Relaxed structures from a DFT study of the asymmetric 52.2° grain boundary (3 -4 0)/(2 -11 10) (Σ75) in bcc Mo

They can include metastable forms and reference structures, such as a clean host or a free molecule. Learned potentials proposed many of the starting structures, and made any amorphous part.

A form of the boundary (Mo294), relaxed in r2SCAN:
294
Lattice="9.4523 0 -0.0057 -3.1508 15.7539 -0.0019 2.8196 -1.0569 31.3389" pbc="T T T"
Mo -1.575 7.877 0
Mo 1.575 7.876 0.005
Mo 4.707 7.871 -0.003
Mo 0.03 5.672 0.308
Mo 3.179 5.676 0.3
Mo 6.327 5.672 0.3
Mo 1.614 3.466 0.607
Mo 4.763 3.466 0.61
Mo 7.914 3.464 0.616
Mo 0.013 1.252 0.932
Mo 3.171 1.252 0.928
Mo 6.312 1.252 0.932
Mo -1.594 14.808 1.268
Mo 1.554 14.809 1.284
Mo 4.701 14.809 1.274
Mo -0.043 12.622 1.591
Mo 3.103 12.613 1.603
Mo 6.255 12.619 1.588
Mo -1.621 10.402 1.889
Mo 1.537 10.403 1.91
Mo 4.683 10.406 1.904
Mo 0.005 8.179 2.204
Mo 3.152 8.18 2.218
Mo 6.288 8.177 2.206
Mo 1.618 5.975 2.532
Mo 4.764 5.991 2.527
Mo 7.919 5.981 2.524
Mo 0.06 3.797 2.804
Mo 3.213 3.804 2.794
Mo 6.364 3.805 2.801
Mo 1.621 1.565 3.085
Mo 4.77 1.564 3.11
Mo 7.906 1.554 3.114
Mo -0.042 15.106 3.521
Mo 3.093 15.111 3.53
Mo 6.252 15.108 3.494
Mo -1.658 12.945 3.795
Mo 1.489 12.974 3.837
Mo 4.64 12.962 3.812
Mo 3.067 10.718 4.094
Mo 6.21 10.746 4.068
Mo -0.084 10.753 4.056
Mo 7.845 8.472 4.34
Mo 1.61 8.452 4.404
Mo 4.704 8.487 4.426
Mo 0.088 6.243 4.807
Mo 3.238 6.274 4.782
Mo 6.393 6.255 4.779
Mo 1.718 4.095 5.023
Mo 4.865 4.124 5.003
Mo 8.017 4.109 5.025
Mo 0.136 1.881 5.161
Mo 3.281 1.892 5.174
Mo 6.41 1.899 5.2
Mo -1.737 15.41 5.725
Mo 4.504 15.37 5.857
Mo 1.375 15.39 6.044
Mo 2.902 13.232 6.112
Mo -0.238 13.255 6.135
Mo 6.102 13.319 6.1
Mo 1.394 11.013 6.2
Mo 4.555 11.103 6.212
Mo 7.669 11.068 6.208
Mo -0.096 8.786 6.318
Mo 6.264 8.746 6.456
Mo 3.185 8.735 6.647
Mo 4.956 6.556 7.121
Mo 8.218 1.899 7.212
Mo 3.469 4.297 7.216
Mo 1.809 6.387 7.228
Mo 8.13 6.584 7.201
Mo 1.985 1.899 7.263
Mo 5.123 2.179 7.327
Mo 0.292 4.174 7.25
Mo 6.652 4.408 7.285
Mo 1.092 8.805 8.388
Mo 7.852 9.462 8.425
Mo 2.648 11.05 8.45
Mo 5.224 10.164 8.451
Mo -0.04 11.685 8.495
Mo 6.786 12.392 8.501
Mo 4.202 13.222 8.491
Mo 1.491 13.911 8.582
Mo -1.15 14.683 8.585
Mo 5.683 15.404 8.721
Mo 6.172 0.311 8.929
Mo 3.479 1.019 9.202
Mo 0.715 1.916 9.391
Mo 7.559 2.717 9.444
Mo 2.29 4.107 9.533
Mo 4.94 3.39 9.558
Mo 9.129 4.918 9.649
Mo 6.506 5.618 9.7
Mo 3.93 6.297 9.694
Mo 1.379 6.961 10.094
Mo 8.245 7.723 10.19
Mo 5.622 8.419 10.224
Mo 3.065 9.211 10.397
Mo 0.435 10.012 10.58
Mo 7.26 10.718 10.632
Mo 4.641 11.455 10.672
Mo 2.012 12.216 10.747
Mo -0.642 12.939 10.796
Mo 6.19 13.672 10.857
Mo 3.557 14.397 10.957
Mo 0.9 15.091 11.088
Mo 1.395 0.075 11.224
Mo 8.192 0.809 11.334
Mo 5.565 1.539 11.451
Mo 2.92 2.277 11.584
Mo 9.737 3.04 11.699
Mo 7.109 3.773 11.787
Mo 4.477 4.513 11.858
Mo 1.878 5.226 11.983
Mo 8.695 5.961 12.116
Mo 6.088 6.691 12.188
Mo 3.496 7.437 12.312
Mo 0.882 8.176 12.466
Mo 7.71 8.917 12.562
Mo 5.117 9.651 12.657
Mo 2.518 10.402 12.764
Mo -0.122 11.155 12.869
Mo 6.697 11.892 12.949
Mo 4.078 12.617 13.033
Mo 1.439 13.346 13.131
Mo -1.202 14.082 13.228
Mo 5.612 14.805 13.329
Mo 6.123 -0.224 13.438
Mo 3.491 0.511 13.551
Mo 10.297 1.239 13.66
Mo 7.66 1.972 13.767
Mo 5.035 2.709 13.874
Mo 2.413 3.447 13.979
Mo 9.235 4.182 14.086
Mo 6.606 4.917 14.193
Mo 4 5.655 14.292
Mo 1.387 6.39 14.413
Mo 8.215 7.126 14.523
Mo 5.602 7.869 14.629
Mo 2.999 8.61 14.739
Mo 0.377 9.353 14.85
Mo 7.202 10.091 14.956
Mo 4.587 10.83 15.056
Mo 1.966 11.566 15.159
Mo -0.666 12.301 15.26
Mo 6.155 13.033 15.361
Mo 3.522 13.764 15.46
Mo 0.887 14.493 15.564
Mo 7.702 15.222 15.663
Mo 8.215 0.197 15.777
Mo 5.581 0.926 15.881
Mo 2.948 1.656 15.98
Mo 9.769 2.389 16.08
Mo 7.136 3.123 16.181
Mo 4.515 3.859 16.284
Mo 1.9 4.599 16.384
Mo 8.725 5.337 16.491
Mo 6.104 6.079 16.601
Mo 3.501 6.821 16.712
Mo 0.887 7.563 16.817
Mo 7.715 8.299 16.927
Mo 5.102 9.034 17.048
Mo 2.496 9.772 17.147
Mo -0.132 10.507 17.254
Mo 6.689 11.243 17.362
Mo 4.068 11.98 17.466
Mo 1.442 12.717 17.573
Mo -1.195 13.45 17.681
Mo 5.611 14.179 17.789
Mo 2.979 14.913 17.903
Mo 3.49 -0.115 18.012
Mo 10.304 0.607 18.112
Mo 7.663 1.343 18.209
Mo 5.024 2.072 18.307
Mo 2.405 2.798 18.392
Mo 9.224 3.535 18.471
Mo 6.585 4.287 18.576
Mo 3.986 5.038 18.683
Mo 1.393 5.772 18.779
Mo 8.221 6.513 18.874
Mo 5.606 7.252 19.028
Mo 3.015 7.998 19.153
Mo 0.407 8.728 19.224
Mo 7.224 9.464 19.357
Mo 4.625 10.177 19.483
Mo 1.994 10.916 19.553
Mo -0.635 11.65 19.641
Mo 6.183 12.413 19.757
Mo 3.537 13.15 19.889
Mo 0.91 13.88 20.006
Mo 7.708 14.614 20.116
Mo 8.202 -0.402 20.252
Mo 5.545 0.292 20.383
Mo 2.912 1.017 20.483
Mo 9.744 1.751 20.544
Mo 7.09 2.473 20.594
Mo 4.461 3.235 20.669
Mo 1.842 3.971 20.709
Mo 8.667 4.677 20.761
Mo 6.038 5.478 20.943
Mo 3.48 6.271 21.116
Mo 0.857 6.966 21.151
Mo 7.723 7.728 21.246
Mo 5.172 8.393 21.646
Mo 2.596 9.071 21.641
Mo -0.027 9.771 21.691
Mo 6.812 10.582 21.807
Mo 4.162 11.299 21.782
Mo 1.543 11.972 21.896
Mo 8.387 12.773 21.949
Mo 5.623 13.67 22.138
Mo 2.93 14.378 22.411
Mo 3.419 -0.714 22.619
Mo 10.252 0.006 22.756
Mo 7.611 0.778 22.758
Mo 4.9 1.468 22.85
Mo 2.316 2.297 22.839
Mo 9.143 3.004 22.845
Mo 6.455 3.639 22.891
Mo 3.879 4.526 22.889
Mo 1.25 5.227 22.915
Mo 8.01 5.884 22.952
Mo 3.979 12.511 24.014
Mo 0.972 8.105 24.14
Mo 7.293 8.303 24.113
Mo 2.45 10.281 24.055
Mo 5.634 10.392 24.124
Mo 8.81 10.515 24.09
Mo 0.884 12.791 24.128
Mo 7.118 12.79 24.078
Mo 4.146 8.133 24.22
Mo 5.917 5.954 24.693
Mo 2.838 5.943 24.885
Mo 9.198 5.904 25.023
Mo 1.434 3.622 25.132
Mo 4.548 3.586 25.129
Mo 7.708 3.676 25.14
Mo 3.001 1.37 25.24
Mo 9.34 1.434 25.205
Mo 6.2 1.457 25.229
Mo 7.727 -0.7 25.297
Mo 4.598 -0.681 25.483
Mo 10.839 -0.721 25.615
Mo 2.692 12.791 26.141
Mo 5.821 12.798 26.167
Mo 8.966 12.808 26.179
Mo 1.085 10.581 26.316
Mo 4.237 10.565 26.337
Mo 7.385 10.594 26.318
Mo 9.015 8.446 26.534
Mo 2.709 8.435 26.562
Mo 5.864 8.415 26.558
Mo 4.399 6.202 26.914
Mo 7.492 6.237 26.936
Mo 1.258 6.217 27
Mo 6.036 3.972 27.247
Mo 2.892 3.943 27.273
Mo 9.186 3.937 27.285
Mo 4.463 1.727 27.529
Mo 7.613 1.716 27.503
Mo 10.76 1.744 27.546
Mo 2.85 -0.419 27.846
Mo 6.009 -0.421 27.81
Mo 9.144 -0.416 27.819
Mo 1.196 13.135 28.226
Mo 4.332 13.125 28.23
Mo 7.481 13.125 28.255
Mo 2.739 10.885 28.539
Mo 5.889 10.885 28.546
Mo 9.042 10.892 28.536
Mo 1.183 8.708 28.817
Mo 4.338 8.699 28.814
Mo 7.484 8.714 28.808
Mo 2.814 6.512 29.135
Mo 5.95 6.51 29.122
Mo 9.098 6.511 29.137
Mo 4.42 4.283 29.437
Mo 7.565 4.286 29.43
Mo 10.723 4.287 29.451
Mo 6 2.076 29.737
Mo 9.145 2.067 29.749
Mo 2.848 2.07 29.752
Mo 4.401 -0.12 30.066
Mo 7.549 -0.119 30.056
Mo 10.696 -0.118 30.072
Mo 2.79 13.438 30.408
Mo 5.931 13.438 30.412
Mo 9.089 13.438 30.408
Mo 1.189 11.226 30.724
Mo 4.34 11.224 30.73
Mo 7.488 11.223 30.734
Mo 2.775 9.017 31.04
Mo 5.924 9.013 31.04
Mo 9.072 9.018 31.033

A form of the boundary (Mo296), relaxed in r2SCAN:
296
Lattice="9.4523 0 -0.0089 -3.1508 15.7539 0.0078 -4.7103 1.9054 31.5513" pbc="T T T"
Mo 4.697 7.884 -0.002
Mo 0.023 5.697 0.288
Mo 3.175 5.696 0.292
Mo 6.33 5.693 0.294
Mo 1.611 3.49 0.6
Mo 4.763 3.489 0.597
Mo 7.915 3.491 0.587
Mo 0.014 1.262 0.914
Mo 3.161 1.261 0.919
Mo 6.315 1.26 0.912
Mo -1.602 14.805 1.274
Mo 1.547 14.803 1.265
Mo 4.703 14.796 1.266
Mo -0.05 12.596 1.608
Mo 3.104 12.597 1.595
Mo 6.253 12.594 1.61
Mo -1.613 10.379 1.933
Mo 1.536 10.382 1.916
Mo 4.686 10.372 1.923
Mo -0.004 8.179 2.244
Mo 3.15 8.177 2.236
Mo 6.309 8.177 2.247
Mo -1.536 6.004 2.542
Mo 1.612 6.014 2.528
Mo 4.77 6.007 2.533
Mo 0.056 3.831 2.775
Mo 3.209 3.824 2.776
Mo 6.358 3.816 2.782
Mo 7.915 1.574 3.048
Mo 1.609 1.568 3.075
Mo 4.747 1.566 3.076
Mo -3.207 15.103 3.494
Mo -0.071 15.111 3.505
Mo 3.085 15.102 3.471
Mo 4.63 12.926 3.787
Mo -1.679 12.976 3.817
Mo 1.482 12.951 3.789
Mo -0.082 10.696 4.09
Mo 3.069 10.721 4.084
Mo 6.217 10.691 4.102
Mo -1.542 8.455 4.542
Mo 1.551 8.485 4.472
Mo 4.763 8.457 4.472
Mo 0.078 6.307 4.812
Mo 3.246 6.267 4.773
Mo 6.391 6.283 4.82
Mo -1.449 4.095 4.984
Mo 1.701 4.126 4.966
Mo 4.857 4.12 4.989
Mo 0.106 1.892 5.121
Mo 3.243 1.904 5.144
Mo 6.417 1.88 5.115
Mo 4.544 15.417 5.684
Mo 1.321 15.366 5.819
Mo -1.815 15.39 6.042
Mo -1.754 11.034 6.143
Mo -0.262 13.245 6.072
Mo -3.416 13.271 6.089
Mo 2.925 13.316 6.06
Mo 4.551 11.047 6.196
Mo 1.381 11.095 6.172
Mo 3.099 8.747 6.498
Mo 6.485 8.79 6.759
Mo 1.778 6.491 7.097
Mo -1.204 1.884 7.198
Mo 5.033 1.891 7.156
Mo 6.549 4.154 7.181
Mo 0.281 4.265 7.164
Mo 3.483 4.384 7.232
Mo -1.403 6.385 7.163
Mo 4.963 6.604 7.189
Mo 0.072 8.54 7.172
Mo 1.942 2.149 7.255
Mo 4.632 9.477 8.394
Mo 2.012 10.256 8.411
Mo -0.64 11.013 8.374
Mo -3.245 11.692 8.425
Mo 3.571 12.417 8.441
Mo 0.97 13.221 8.435
Mo -1.725 13.925 8.516
Mo 5.089 14.689 8.529
Mo 2.466 15.407 8.668
Mo -0.189 16.06 8.862
Mo 0.263 1.034 9.136
Mo 6.948 1.921 9.319
Mo 4.338 2.718 9.371
Mo -0.96 4.13 9.449
Mo 1.71 3.405 9.478
Mo 5.896 4.945 9.55
Mo 3.248 5.604 9.612
Mo 0.637 6.335 9.584
Mo -1.906 7.135 9.698
Mo 4.963 7.728 10.086
Mo 2.345 8.419 10.09
Mo -0.248 9.209 10.204
Mo -2.799 9.987 10.374
Mo 4.016 10.752 10.573
Mo 1.392 11.471 10.607
Mo -1.224 12.217 10.654
Mo -3.868 12.947 10.724
Mo 2.955 13.697 10.787
Mo 0.324 14.407 10.886
Mo -2.327 15.107 11.017
Mo 4.473 15.845 11.148
Mo 4.965 0.833 11.257
Mo 2.336 1.559 11.369
Mo -0.317 2.306 11.501
Mo 6.506 3.07 11.607
Mo 3.873 3.8 11.696
Mo 1.226 4.53 11.766
Mo -1.371 5.279 11.833
Mo 5.461 5.99 11.974
Mo 2.821 6.714 12.071
Mo 0.213 7.454 12.152
Mo -2.373 8.194 12.295
Mo 4.453 8.927 12.445
Mo 1.837 9.655 12.529
Mo -0.755 10.405 12.643
Mo -3.359 11.153 12.757
Mo 3.455 11.898 12.859
Mo 0.83 12.627 12.945
Mo -1.802 13.356 13.04
Mo -4.435 14.091 13.144
Mo 2.381 14.823 13.242
Mo -0.258 15.55 13.349
Mo -2.889 16.289 13.46
Mo 7.066 1.266 13.567
Mo 4.431 1.999 13.67
Mo 1.802 2.74 13.777
Mo -0.826 3.475 13.878
Mo 6.002 4.212 13.979
Mo 3.363 4.946 14.082
Mo 0.741 5.681 14.174
Mo -1.868 6.418 14.281
Mo 4.962 7.147 14.403
Mo 2.339 7.886 14.507
Mo -0.271 8.623 14.618
Mo -2.884 9.357 14.723
Mo 3.945 10.101 14.842
Mo 1.329 10.837 14.95
Mo -1.286 11.574 15.051
Mo -3.915 12.308 15.161
Mo 2.909 13.044 15.264
Mo 0.284 13.778 15.359
Mo -2.345 14.509 15.462
Mo -4.977 15.244 15.566
Mo 1.839 15.979 15.672
Mo 2.356 0.958 15.773
Mo -0.278 1.69 15.874
Mo 6.539 2.425 15.98
Mo 3.907 3.16 16.084
Mo 1.277 3.891 16.187
Mo -1.347 4.625 16.283
Mo 5.477 5.361 16.385
Mo 2.847 6.095 16.495
Mo 0.232 6.832 16.596
Mo -2.384 7.568 16.704
Mo 4.446 8.312 16.823
Mo 1.832 9.046 16.928
Mo -0.777 9.783 17.04
Mo -3.4 10.522 17.143
Mo 3.43 11.251 17.265
Mo 0.821 11.988 17.373
Mo -1.802 12.723 17.464
Mo -4.44 13.457 17.568
Mo 2.387 14.194 17.668
Mo -0.24 14.929 17.769
Mo -2.87 15.67 17.876
Mo -5.505 16.403 17.979
Mo 4.45 1.38 18.086
Mo 1.819 2.119 18.197
Mo -0.819 2.847 18.304
Mo 5.996 3.578 18.402
Mo 3.363 4.313 18.506
Mo 0.731 5.042 18.601
Mo -1.893 5.771 18.687
Mo 4.92 6.516 18.789
Mo 2.316 7.264 18.903
Mo -0.276 8.014 19.018
Mo -2.891 8.742 19.101
Mo 3.934 9.475 19.251
Mo 1.348 10.215 19.394
Mo -1.26 10.955 19.475
Mo -3.9 11.679 19.572
Mo 2.933 12.39 19.714
Mo 0.336 13.139 19.78
Mo -2.312 13.869 19.85
Mo -4.945 14.599 19.94
Mo 1.878 15.363 20.045
Mo -0.775 16.11 20.177
Mo -3.404 16.836 20.289
Mo -2.911 1.825 20.399
Mo 3.889 2.562 20.53
Mo 1.237 3.262 20.66
Mo -1.394 3.972 20.759
Mo 5.429 4.722 20.823
Mo 2.785 5.452 20.892
Mo 0.17 6.198 20.939
Mo -2.455 6.917 20.974
Mo 4.361 7.682 21.172
Mo 1.809 8.46 21.342
Mo -0.783 9.25 21.457
Mo -3.402 9.941 21.46
Mo 3.468 10.534 21.848
Mo -1.686 12.065 21.934
Mo 0.924 11.334 21.962
Mo -4.335 12.724 21.996
Mo 2.522 13.539 22.097
Mo -0.149 14.264 22.069
Mo -2.776 14.951 22.175
Mo -5.387 15.748 22.227
Mo 1.298 16.635 22.411
Mo 1.75 1.609 22.684
Mo -0.905 2.262 22.879
Mo -3.527 2.98 23.017
Mo 3.286 3.744 23.031
Mo 0.592 4.448 23.112
Mo -2.01 5.252 23.105
Mo 4.806 5.977 23.122
Mo -0.45 7.413 23.136
Mo 2.202 6.656 23.172
Mo -3.071 8.192 23.153
Mo -1.921 13.285 24.315
Mo -0.38 15.52 24.292
Mo 2.766 15.785 24.348
Mo 1.49 9.129 24.375
Mo -3.401 11.065 24.358
Mo -0.216 11.178 24.449
Mo 2.965 11.284 24.384
Mo 1.28 13.404 24.383
Mo -4.988 13.515 24.365
Mo -3.472 15.778 24.391
Mo -4.924 8.879 24.787
Mo -1.537 8.922 25.048
Mo -2.99 6.622 25.35
Mo 0.18 6.574 25.375
Mo 3.315 6.635 25.404
Mo 3.377 2.279 25.504
Mo -1.364 4.353 25.486
Mo 1.823 4.424 25.474
Mo 4.977 4.398 25.457
Mo 0.24 2.303 25.727
Mo -2.983 2.252 25.862
Mo -4.856 15.789 26.431
Mo -1.682 15.765 26.402
Mo 1.455 15.777 26.425
Mo -3.295 13.549 26.557
Mo -0.14 13.543 26.581
Mo 3.011 13.574 26.562
Mo -4.829 11.386 26.726
Mo 1.484 11.362 26.735
Mo -1.684 11.402 26.773
Mo 3.103 9.214 27.004
Mo -3.201 9.212 27.075
Mo 0.01 9.184 27.075
Mo -4.655 6.978 27.444
Mo -1.508 6.948 27.462
Mo 1.643 6.973 27.456
Mo 3.24 4.693 27.73
Mo -3.069 4.743 27.759
Mo 0.079 4.718 27.758
Mo 1.632 2.558 28.041
Mo -1.523 2.567 28.076
Mo 4.768 2.566 28.053
Mo -6.353 16.095 28.498
Mo -3.185 16.103 28.471
Mo -0.048 16.101 28.471
Mo -1.647 13.845 28.77
Mo 1.505 13.838 28.771
Mo -4.796 13.853 28.765
Mo -3.209 11.662 29.013
Mo -0.051 11.655 29.018
Mo 3.098 11.665 29.004
Mo -4.748 9.492 29.299
Mo -1.588 9.492 29.31
Mo 1.565 9.49 29.302
Mo -3.125 7.297 29.623
Mo 0.026 7.287 29.63
Mo 3.175 7.29 29.614
Mo -4.692 5.075 29.937
Mo 1.611 5.073 29.939
Mo -1.543 5.072 29.951
Mo -3.141 2.873 30.28
Mo 0.014 2.866 30.281
Mo 3.163 2.864 30.272
Mo -4.754 16.409 30.635
Mo -1.6 16.408 30.627
Mo 1.547 16.407 30.632
Mo -3.202 14.18 30.949
Mo -0.049 14.179 30.946
Mo -6.353 14.178 30.959
Mo -4.769 11.976 31.252
Mo -1.613 11.973 31.255
Mo 1.539 11.972 31.258
Mo -3.135 9.785 31.549
Mo -6.286 9.782 31.551

A form of the boundary (Mo298), relaxed in r2SCAN:
298
Lattice="9.4523 0 0.003 -3.1508 15.7539 0.0083 2.7953 -7.3525 31.7165" pbc="T T T"
Mo 4.728 7.876 0.006
Mo -0.027 5.665 0.339
Mo 3.127 5.662 0.34
Mo 6.276 5.662 0.346
Mo 1.55 3.447 0.661
Mo 7.847 3.447 0.663
Mo 4.701 3.451 0.667
Mo -0.008 1.254 0.966
Mo 3.148 1.252 0.97
Mo 6.29 1.251 0.985
Mo -1.557 14.825 1.249
Mo 1.595 14.825 1.253
Mo 4.74 14.827 1.253
Mo 0.034 12.627 1.537
Mo 3.184 12.628 1.54
Mo 6.334 12.621 1.542
Mo -1.559 10.397 1.844
Mo 1.594 10.399 1.843
Mo 4.749 10.394 1.85
Mo -0.023 8.189 2.194
Mo 3.133 8.181 2.194
Mo 6.28 8.184 2.21
Mo 1.527 5.988 2.53
Mo 4.678 5.985 2.546
Mo 7.825 5.985 2.54
Mo -0.045 3.77 2.861
Mo 3.103 3.763 2.868
Mo 6.253 3.766 2.876
Mo 1.579 1.557 3.197
Mo 4.73 1.563 3.225
Mo 7.863 1.559 3.205
Mo 3.203 -0.61 3.488
Mo 6.339 -0.613 3.514
Mo 9.49 -0.613 3.478
Mo -1.502 12.958 3.715
Mo 1.644 12.959 3.731
Mo 4.793 12.962 3.718
Mo 0.035 10.699 4.003
Mo 3.2 10.696 3.982
Mo 6.348 10.699 4
Mo 1.509 8.485 4.402
Mo 4.675 8.479 4.434
Mo 7.803 8.493 4.445
Mo -0.106 6.341 4.724
Mo 3.039 6.32 4.719
Mo 6.19 6.35 4.768
Mo 1.468 4.097 5.014
Mo 4.619 4.091 5.033
Mo 7.771 4.083 5.021
Mo -0.047 1.847 5.392
Mo 3.196 1.849 5.444
Mo 6.325 1.823 5.575
Mo 1.705 -0.357 5.724
Mo 4.84 -0.307 5.823
Mo 7.972 -0.333 5.777
Mo 0.172 13.247 5.925
Mo 3.311 13.207 5.924
Mo 6.463 13.24 5.898
Mo 1.722 11.008 6.037
Mo 4.864 11.011 6.044
Mo -1.451 11.036 6.062
Mo 2.953 8.778 6.639
Mo -0.258 8.737 6.78
Mo 4.466 6.643 7.044
Mo 7.594 6.598 7.007
Mo 1.319 6.668 6.974
Mo 6.05 8.754 7.043
Mo 6.08 4.319 7.083
Mo -0.243 4.442 7.079
Mo 2.914 4.467 7.14
Mo 1.441 2.099 7.4
Mo 9.744 -0.216 8.048
Mo 8.061 1.859 8.133
Mo 0.365 10.984 8.079
Mo 3.583 10.978 8.13
Mo 1.87 13.236 8.13
Mo 5.077 13.335 8.107
Mo 6.56 -0.373 8.151
Mo 3.48 0.018 8.186
Mo 6.753 11.256 8.185
Mo -1.161 13.508 8.163
Mo 5.568 2.186 8.69
Mo 3.152 2.831 9.134
Mo 0.543 3.697 9.319
Mo 7.341 4.473 9.264
Mo 4.704 5.129 9.349
Mo 2.095 5.844 9.38
Mo -0.524 6.641 9.355
Mo 6.226 7.333 9.473
Mo 3.597 8.105 9.491
Mo 0.981 8.795 9.605
Mo 7.775 9.452 9.825
Mo 5.081 10.19 10.081
Mo 2.314 11.052 10.266
Mo -0.282 11.846 10.309
Mo 6.549 12.529 10.418
Mo 3.874 13.24 10.405
Mo 4.429 -1.683 10.485
Mo 1.797 -1.021 10.548
Mo 8.641 -0.317 10.538
Mo 6.081 0.463 10.705
Mo 3.486 1.131 10.941
Mo 0.866 1.811 10.958
Mo 7.721 2.593 11.089
Mo 5.155 3.38 11.271
Mo 2.543 4.123 11.448
Mo -0.099 4.861 11.516
Mo 6.739 5.601 11.585
Mo 4.1 6.327 11.663
Mo 1.47 7.072 11.729
Mo 8.296 7.794 11.833
Mo 5.642 8.492 11.97
Mo 2.993 9.226 12.094
Mo 0.337 9.964 12.207
Mo 7.164 10.698 12.316
Mo 4.516 11.438 12.446
Mo 2.408 -2.819 12.63
Mo 1.882 12.2 12.553
Mo 9.215 -2.089 12.701
Mo 6.61 -1.349 12.775
Mo 3.989 -0.623 12.901
Mo 1.355 0.103 12.979
Mo 8.199 0.843 13.067
Mo 5.597 1.578 13.203
Mo 2.969 2.31 13.334
Mo 0.358 3.039 13.428
Mo 7.206 3.783 13.543
Mo 4.595 4.536 13.672
Mo 1.964 5.276 13.778
Mo 8.798 6.003 13.875
Mo 6.169 6.733 13.976
Mo 3.534 7.471 14.085
Mo 0.903 8.199 14.186
Mo 7.722 8.925 14.298
Mo 5.093 9.665 14.409
Mo 2.447 10.4 14.514
Mo -0.184 11.133 14.613
Mo 6.644 11.873 14.714
Mo 7.165 -3.138 14.811
Mo 4.537 -2.399 14.91
Mo 1.899 -1.665 15.006
Mo 8.729 -0.933 15.094
Mo 6.111 -0.196 15.203
Mo 3.483 0.535 15.314
Mo 0.851 1.266 15.418
Mo 7.691 2 15.521
Mo 5.07 2.735 15.634
Mo 2.44 3.471 15.749
Mo -0.173 4.21 15.86
Mo 6.667 4.949 15.971
Mo 4.037 5.685 16.086
Mo 1.416 6.42 16.199
Mo 8.256 7.154 16.302
Mo 5.624 7.885 16.406
Mo 2.996 8.616 16.517
Mo 0.377 9.353 16.626
Mo 7.208 10.085 16.714
Mo 4.57 10.82 16.81
Mo 1.942 11.559 16.909
Mo 2.463 -3.453 17.006
Mo 9.291 -2.713 17.107
Mo 6.66 -1.98 17.206
Mo 4.014 -1.245 17.311
Mo 1.385 -0.505 17.422
Mo 8.204 0.222 17.534
Mo 5.573 0.949 17.635
Mo 2.938 1.687 17.744
Mo 0.309 2.417 17.845
Mo 7.142 3.145 17.942
Mo 4.512 3.885 18.048
Mo 1.901 4.638 18.177
Mo 8.749 5.382 18.292
Mo 6.138 6.11 18.386
Mo 3.51 6.842 18.517
Mo 0.908 7.578 18.653
Mo 7.752 8.317 18.741
Mo 5.117 9.043 18.819
Mo 2.496 9.769 18.945
Mo -0.108 10.509 19.019
Mo 6.699 11.24 19.09
Mo 7.225 -3.779 19.167
Mo 4.591 -3.018 19.274
Mo 1.943 -2.277 19.404
Mo 8.77 -1.544 19.513
Mo 6.114 -0.806 19.626
Mo 3.465 -0.072 19.75
Mo 0.811 0.626 19.887
Mo 7.636 1.348 19.991
Mo 5.007 2.094 20.057
Mo 2.368 2.819 20.134
Mo 9.205 3.559 20.204
Mo 6.564 4.298 20.272
Mo 3.952 5.04 20.449
Mo 1.386 5.827 20.631
Mo 8.241 6.609 20.762
Mo 5.621 7.289 20.779
Mo 3.026 7.957 21.015
Mo 0.466 8.737 21.182
Mo 7.309 9.441 21.172
Mo 4.678 10.103 21.235
Mo 5.233 -4.82 21.315
Mo 2.558 -4.109 21.302
Mo 9.389 -3.425 21.411
Mo 6.793 -2.631 21.454
Mo 4.026 -1.77 21.639
Mo 1.332 -1.032 21.895
Mo 8.126 -0.375 22.115
Mo 5.51 0.315 22.229
Mo 2.881 1.087 22.247
Mo 7.012 2.577 22.34
Mo 9.631 1.779 22.365
Mo 4.403 3.291 22.371
Mo 8.564 4.723 22.401
Mo 1.766 3.947 22.456
Mo 5.955 5.589 22.586
Mo 3.539 6.235 23.03
Mo 2.354 -2.836 23.534
Mo 5.627 8.402 23.534
Mo 10.268 -5.087 23.557
Mo 4.03 -4.915 23.613
Mo 7.237 -4.816 23.59
Mo 5.523 -2.557 23.59
Mo 8.742 -2.563 23.641
Mo 1.046 6.561 23.587
Mo 2.547 8.793 23.569
Mo -0.637 8.637 23.672
Mo 7.666 6.321 24.32
Mo 6.193 3.953 24.58
Mo 9.35 3.978 24.641
Mo 3.027 4.101 24.636
Mo 3.057 -0.334 24.677
Mo 1.513 1.822 24.713
Mo 4.641 1.778 24.676
Mo 7.788 1.752 24.745
Mo 9.365 -0.317 24.94
Mo 6.154 -0.357 25.08
Mo 4.243 -2.591 25.676
Mo 7.385 -2.588 25.683
Mo 10.558 -2.616 25.658
Mo 2.644 -4.82 25.822
Mo 5.796 -4.787 25.796
Mo 8.935 -4.827 25.795
Mo 4.267 8.728 25.897
Mo 1.135 8.754 25.943
Mo 7.402 8.777 25.996
Mo 2.782 6.597 26.145
Mo 5.911 6.571 26.276
Mo 9.154 6.573 26.328
Mo 1.336 4.337 26.699
Mo 4.488 4.329 26.687
Mo 7.639 4.324 26.706
Mo 2.917 2.071 26.952
Mo 6.068 2.1 27.001
Mo 9.213 2.079 26.996
Mo 1.304 -0.073 27.275
Mo 4.432 -0.059 27.286
Mo 7.598 -0.064 27.318
Mo 2.759 -2.279 27.72
Mo 5.907 -2.276 27.738
Mo 9.072 -2.279 27.716
Mo 4.313 -4.541 28.002
Mo 7.463 -4.539 27.989
Mo 10.609 -4.537 28.004
Mo -0.383 9.033 28.242
Mo 2.768 9.033 28.206
Mo 5.904 9.031 28.232
Mo 1.244 6.861 28.515
Mo 4.377 6.857 28.495
Mo 7.528 6.863 28.523
Mo 2.854 4.655 28.844
Mo 9.152 4.65 28.859
Mo 6.004 4.658 28.852
Mo 1.282 2.435 29.18
Mo 4.429 2.435 29.174
Mo 7.58 2.433 29.19
Mo 2.827 0.236 29.51
Mo 5.974 0.239 29.526
Mo 9.13 0.231 29.526
Mo 4.358 -1.974 29.87
Mo 7.513 -1.979 29.877
Mo 10.666 -1.976 29.876
Mo 2.773 -4.201 30.178
Mo 5.923 -4.207 30.18
Mo 9.073 -4.207 30.183
Mo 4.367 -6.406 30.467
Mo 7.512 -6.405 30.467
Mo 10.664 -6.404 30.47
Mo 2.817 7.169 30.735
Mo 5.959 7.168 30.75
Mo 9.115 7.166 30.754
Mo 1.26 4.974 31.057
Mo 4.406 4.97 31.053
Mo 7.557 4.973 31.059
Mo 2.83 2.758 31.374
Mo 5.98 2.758 31.38
Mo 9.134 2.755 31.381
Mo 1.22 0.524 31.716
Mo 4.378 0.544 31.714
